Relaxed surfaces of Hf4N2Ga (P63/mmc)

Miller indices refer to the conventional cell with roughly a = 3.2 Å, c = 24.1 Å. A slab's termination, or an adsorbate's site, needn't be the most stable one. Unless it was free, the lattice is the bulk crystal's, which may come from another functional.

A (10-10) slab (8 Ga, 32 Hf and 16 N atoms), relaxed in r2SCAN:
56
Lattice="3.2244 0 0 0 24.0193 0 0 0 29.8931" pbc="T T F"
Ga 1.612 18.014 7.83
Hf 0 15.797 8.585
Hf 0 20.232 8.585
N 1.612 14.483 9.286
N 1.612 21.546 9.286
Hf 0 13.346 10.323
Ga 0 18.014 10.349
Hf 0 22.683 10.323
Hf 1.612 15.825 11.221
Hf 1.612 20.204 11.221
Hf 1.612 1.329 11.369
Hf 1.612 10.681 11.369
N 0 2.614 12.13
N 0 9.396 12.13
N 0 14.566 12.166
N 0 21.463 12.166
Ga 1.612 18.014 13.02
Hf 1.612 3.804 13.126
Hf 1.612 8.205 13.126
Hf 1.612 13.25 13.082
Hf 1.612 22.779 13.082
Ga 0 6.005 13.954
Hf 0 15.823 13.988
Hf 0 20.206 13.988
Hf 0 1.29 14.058
Hf 0 10.72 14.058
N 1.612 14.614 14.936
N 1.612 21.415 14.936
N 1.612 2.604 14.957
N 1.612 9.405 14.957
Hf 0 13.299 15.835
Hf 0 22.73 15.835
Hf 0 3.813 15.905
Hf 0 8.197 15.905
Ga 0 18.014 15.939
Hf 1.612 1.24 16.811
Hf 1.612 10.769 16.811
Hf 1.612 15.814 16.767
Hf 1.612 20.215 16.767
Ga 1.612 6.005 16.873
N 0 2.556 17.727
N 0 9.453 17.727
N 0 14.623 17.763
N 0 21.406 17.763
Hf 1.612 13.338 18.524
Hf 1.612 22.691 18.524
Hf 1.612 3.815 18.672
Hf 1.612 8.194 18.672
Ga 0 6.005 19.544
Hf 0 1.336 19.57
Hf 0 10.673 19.57
N 1.612 2.474 20.607
N 1.612 9.536 20.607
Hf 0 3.788 21.309
Hf 0 8.222 21.309
Ga 1.612 6.005 22.063

A (10-11) slab (8 Ga, 32 Hf and 16 N atoms), relaxed in r2SCAN:
56
Lattice="3.2244 0 0 1.6122 24.1811 0 0 0 28.4065" pbc="T T F"
Ga 1.612 17.687 7.782
Hf 3.224 15.408 8.283
N 1.612 14.027 8.835
Hf 3.224 19.806 8.776
Hf 1.612 0.926 9.539
Hf 3.224 12.783 9.743
N 1.612 20.953 9.656
Ga 3.224 17.433 10.303
N 3.224 2.07 10.351
Hf 1.612 10.02 10.502
Hf 3.224 22.147 10.737
Hf 1.612 15.161 10.902
N 3.224 8.664 11.126
Hf 1.612 19.516 11.427
Hf 1.612 3.085 11.522
N 3.224 13.796 11.699
Hf 1.612 7.382 11.997
Hf 3.224 0.439 12.091
Hf 1.612 12.39 12.473
N 3.224 20.688 12.454
Ga 3.224 5.128 12.631
Ga 1.612 17.129 12.957
N 1.612 1.624 13.179
Hf 3.224 9.779 13.185
Hf 1.612 21.829 13.539
Hf 3.224 14.838 13.645
N 1.612 8.383 13.944
Hf 3.224 19.212 14.147
Hf 3.224 2.712 14.26
N 1.612 13.541 14.463
Hf 3.224 7.086 14.762
Hf 1.612 0.095 14.868
Hf 3.224 12.145 15.221
N 1.612 20.3 15.227
Ga 1.612 4.795 15.449
Ga 3.224 16.796 15.776
Hf 1.612 9.534 15.934
N 3.224 1.236 15.953
Hf 3.224 21.485 16.316
Hf 1.612 14.542 16.41
N 3.224 8.127 16.708
Hf 1.612 18.839 16.885
Hf 1.612 2.408 16.979
N 3.224 13.259 17.28
Hf 1.612 6.763 17.505
Hf 1.612 23.958 17.67
Hf 1.612 11.904 17.905
Ga 3.224 4.491 18.103
N 3.224 19.854 18.055
Hf 3.224 9.14 18.664
N 1.612 0.97 18.75
Hf 1.612 20.998 18.868
Hf 3.224 2.118 19.631
N 1.612 7.897 19.571
Hf 3.224 6.516 20.123
Ga 1.612 4.237 20.624

A (20-21) slab (16 Ga, 64 Hf and 32 N atoms), relaxed in r2SCAN:
112
Lattice="3.2244 0 0 1.6122 48.1197 0 0 0 30.5649" pbc="T T F"
Ga 1.612 17.877 7.856
Hf 3.224 15.625 8.499
Hf 3.224 20.05 8.728
N 1.612 14.277 9.135
Ga 1.612 41.858 9.15
N 1.612 21.325 9.499
Hf 3.224 39.604 9.762
Hf 3.224 44.028 10.031
Hf 3.224 13.091 10.114
Ga 3.224 17.746 10.373
N 1.612 38.252 10.383
Hf 1.612 1.251 10.521
Hf 3.224 22.404 10.595
N 1.612 45.222 10.848
Hf 1.612 10.38 11.02
Hf 1.612 15.517 11.137
N 3.224 2.434 11.274
Hf 1.612 19.884 11.361
Hf 3.224 37.056 11.352
N 3.224 9.06 11.715
Ga 3.224 41.733 11.677
Hf 1.612 25.007 11.778
Hf 3.224 46.469 11.866
N 3.224 14.215 12.017
Hf 1.612 34.331 12.257
Hf 1.612 3.507 12.392
N 3.224 21.088 12.371
Hf 1.612 39.491 12.388
Hf 1.612 7.825 12.65
N 3.224 26.249 12.605
Hf 1.612 43.876 12.692
Hf 1.612 12.856 12.865
N 3.224 33.007 12.948
Ga 1.612 17.607 13.042
Hf 3.224 0.889 13.092
N 3.224 38.166 13.253
Ga 3.224 5.605 13.398
Hf 1.612 22.354 13.356
Hf 3.224 10.284 13.711
Hf 1.612 27.384 13.662
N 3.224 45.101 13.657
Hf 3.224 15.374 13.904
Hf 1.612 31.767 13.883
N 1.612 2.13 14.121
Hf 3.224 19.739 14.127
Hf 1.612 36.801 14.099
Ga 1.612 41.567 14.34
N 1.612 8.929 14.541
Hf 3.224 24.826 14.462
Ga 3.224 29.532 14.6
Hf 1.612 46.297 14.682
N 1.612 14.118 14.789
Hf 3.224 34.225 14.946
Hf 3.224 3.272 15.143
N 1.612 20.895 15.136
Hf 3.224 39.31 15.141
Hf 3.224 7.676 15.424
N 1.612 26.091 15.429
Hf 3.224 43.713 15.421
Hf 3.224 12.76 15.619
N 1.612 32.867 15.776
Hf 1.612 0.688 15.883
Ga 3.224 17.453 15.965
N 1.612 38.057 16.024
Hf 3.224 22.159 16.103
Ga 1.612 5.418 16.225
Hf 3.224 27.247 16.438
N 1.612 44.855 16.444
Hf 1.612 10.185 16.466
Hf 1.612 15.219 16.682
Hf 3.224 31.612 16.661
N 3.224 1.884 16.908
Hf 1.612 19.601 16.903
Hf 3.224 36.701 16.854
Hf 1.612 24.632 17.209
Ga 3.224 41.38 17.167
N 3.224 8.819 17.312
Ga 1.612 29.379 17.523
Hf 3.224 46.096 17.473
N 3.224 13.979 17.617
Hf 1.612 34.13 17.7
Hf 1.612 3.11 17.873
Hf 1.612 39.16 17.915
N 3.224 20.737 17.96
Hf 1.612 7.494 18.177
N 3.224 25.897 18.194
Hf 1.612 43.478 18.173
Hf 1.612 12.654 18.308
N 3.224 32.77 18.548
Hf 3.224 0.516 18.699
Hf 1.612 21.979 18.787
Ga 3.224 5.252 18.888
N 3.224 37.925 18.85
Hf 3.224 9.93 19.213
Hf 1.612 27.102 19.204
N 3.224 44.551 19.291
Hf 1.612 31.468 19.428
Hf 1.612 36.605 19.545
N 1.612 1.763 19.717
Hf 3.224 24.581 19.97
Hf 1.612 45.735 20.044
N 1.612 8.734 20.182
Ga 3.224 29.24 20.192
Hf 3.224 2.958 20.534
Hf 3.224 33.895 20.451
Hf 3.224 7.381 20.803
N 1.612 25.661 21.066
Ga 1.612 5.128 21.415
N 1.612 32.708 21.43
Hf 3.224 26.935 21.837
Hf 3.224 31.361 22.065
Ga 1.612 29.109 22.709

A (0001) slab (2 Ga, 8 Hf and 4 N atoms), relaxed in r2SCAN:
14
Lattice="3.2244 0 0 -1.6122 2.7924 0 0 0 36.4321" pbc="T T F"
Hf 0 1.862 7.517
N 0 0 8.781
Hf 1.612 0.931 10.003
Ga 0 1.862 12.205
Hf 1.612 0.931 14.392
N 0 0 15.63
Hf 0 1.862 16.92
Hf 1.612 0.931 19.512
N 0 0 20.802
Hf 0 1.862 22.04
Ga 1.612 0.931 24.227
Hf 0 1.862 26.429
N 0 0 27.652
Hf 1.612 0.931 28.915

A (10-13) slab (8 Ga, 32 Hf and 16 N atoms), relaxed in r2SCAN:
56
Lattice="3.2244 0 0 1.6122 25.4383 0 0 0 25.1073" pbc="T T F"
Hf 3.224 14.132 7.677
Ga 1.612 16.434 7.8
N 1.612 12.669 7.919
N 3.224 20.286 7.977
Hf 1.612 1.507 8.318
Hf 1.612 24.406 8.328
Hf 3.224 11.264 8.547
Hf 1.612 8.41 8.739
Hf 1.612 21.198 8.842
Hf 3.224 18.536 8.942
N 3.224 6.953 9.082
N 3.224 25.191 9.62
Hf 1.612 5.527 9.673
Ga 3.224 3.204 9.878
Ga 3.224 15.752 10.11
Hf 1.612 13.374 10.163
N 1.612 19.357 10.262
N 3.224 11.861 10.661
Hf 3.224 0.554 10.903
Hf 3.224 23.307 10.851
Hf 1.612 10.329 11.14
Hf 3.224 7.628 11.321
Hf 1.612 17.558 11.609
Hf 3.224 20.277 11.636
N 1.612 6.117 11.789
N 1.612 24.168 12.22
Hf 3.224 4.679 12.332
Ga 1.612 2.298 12.53
Ga 1.612 14.864 12.577
Hf 3.224 12.483 12.776
N 3.224 18.432 12.887
N 1.612 11.044 13.318
Hf 1.612 22.324 13.471
Hf 3.224 25.042 13.498
Hf 3.224 9.534 13.786
Hf 1.612 6.832 13.967
Hf 3.224 16.608 14.204
Hf 1.612 19.294 14.256
N 3.224 5.301 14.446
N 3.224 23.243 14.845
Hf 1.612 3.787 14.944
Ga 3.224 1.41 14.998
Ga 3.224 13.958 15.229
Hf 1.612 11.635 15.434
N 1.612 17.41 15.488
N 3.224 10.209 16.025
Hf 1.612 24.065 16.165
Hf 3.224 21.403 16.265
Hf 1.612 8.752 16.369
Hf 3.224 5.898 16.56
Hf 1.612 15.655 16.789
Hf 3.224 18.194 16.779
N 1.612 22.314 17.131
N 1.612 4.493 17.189
Ga 1.612 0.728 17.307
Hf 3.224 3.03 17.431

A (20-23) slab (16 Ga, 64 Hf and 32 N atoms), relaxed in r2SCAN with the first 56 atoms held:
112
Lattice="3.2244 0 0 1.6122 48.7636 0 0 0 29.0678" pbc="T T F"
Ga 1.612 28.778 11.94
Hf 3.224 2.168 12.023
N 1.612 7.844 12.068
Hf 3.224 14.319 12.253
N 3.224 25.251 12.269
Hf 3.224 36.128 12.276
Hf 1.612 21.268 12.52
Hf 3.224 48.279 12.506
Hf 1.612 33.419 12.749
Hf 3.224 6.465 12.773
N 1.612 44.296 12.756
N 1.612 12.94 12.957
Hf 3.224 18.616 13.002
Ga 3.224 40.769 13.086
Ga 1.612 4.157 13.315
Hf 1.612 26.31 13.399
N 3.224 31.986 13.444
N 3.224 0.629 13.645
Hf 1.612 38.461 13.628
Hf 3.224 11.506 13.652
Hf 3.224 23.657 13.881
Hf 3.224 45.41 13.895
Hf 1.612 8.798 14.124
N 1.612 19.675 14.131
Hf 1.612 30.607 14.148
N 3.224 37.082 14.332
Hf 1.612 42.758 14.377
Ga 3.224 16.148 14.461
Ga 3.224 28.299 14.69
Hf 1.612 1.689 14.774
N 3.224 7.364 14.819
Hf 1.612 13.839 15.004
N 1.612 24.771 15.02
Hf 1.612 35.648 15.027
Hf 3.224 20.789 15.271
Hf 1.612 47.799 15.257
Hf 1.612 5.985 15.524
Hf 3.224 32.94 15.5
N 3.224 43.817 15.507
N 3.224 12.461 15.708
Hf 1.612 18.136 15.753
Ga 1.612 40.29 15.837
Ga 3.224 3.677 16.066
Hf 3.224 25.83 16.15
N 1.612 31.506 16.195
N 1.612 0.15 16.396
Hf 1.612 11.027 16.403
Hf 3.224 37.981 16.379
Hf 1.612 23.178 16.632
Hf 1.612 44.931 16.646
Hf 3.224 8.318 16.875
N 3.224 19.195 16.882
Hf 3.224 30.127 16.899
N 1.612 36.603 17.083
Hf 3.224 42.278 17.128
Ga 1.612 15.668 17.212
Hf 3.224 19.484 7.727
Ga 3.224 41.633 7.867
Hf 1.612 39.342 8.268
N 1.612 20.588 8.542
Hf 3.224 24.721 8.609
N 3.224 37.944 8.749
Hf 1.612 43.665 9.01
Ga 3.224 16.956 9.058
N 1.612 25.83 9.477
Hf 1.612 14.722 9.617
Hf 1.612 36.645 9.58
Hf 3.224 21.711 9.739
Hf 3.224 0.086 9.973
N 3.224 44.736 9.971
N 3.224 13.329 10.109
Hf 3.224 33.848 10.124
Hf 1.612 19.054 10.273
Ga 1.612 41.23 10.39
N 1.612 32.441 10.641
Hf 3.224 26.795 10.689
N 1.612 1.21 10.819
Hf 1.612 12.032 10.939
Hf 3.224 38.95 10.888
Hf 1.612 24.121 11.137
Hf 1.612 45.86 11.115
N 3.224 20.175 11.385
Hf 3.224 31.1 11.431
Hf 3.224 9.242 11.509
N 1.612 37.554 11.605
Ga 1.612 16.628 11.704
Hf 3.224 43.208 11.663
Ga 1.612 27.83 17.395
Hf 3.224 1.238 17.489
N 1.612 6.888 17.548
Hf 3.224 35.206 17.642
Hf 3.224 13.307 17.722
Hf 1.612 20.225 17.806
N 3.224 24.299 17.813
Hf 3.224 47.349 18.036
Hf 1.612 32.422 18.21
Hf 3.224 5.491 18.263
N 1.612 43.236 18.333
N 1.612 11.98 18.523
Ga 1.612 3.213 18.764
Hf 1.612 25.364 18.773
Hf 3.224 10.576 19.034
N 3.224 31.121 19.039
Hf 3.224 44.359 19.179
N 1.612 48.471 19.179
Hf 1.612 29.72 19.518
Hf 1.612 7.79 19.575
Ga 3.224 27.417 19.896
Hf 1.612 0.777 20.142
N 3.224 6.491 20.403
Hf 1.612 5.094 20.885
Ga 3.224 2.805 21.289
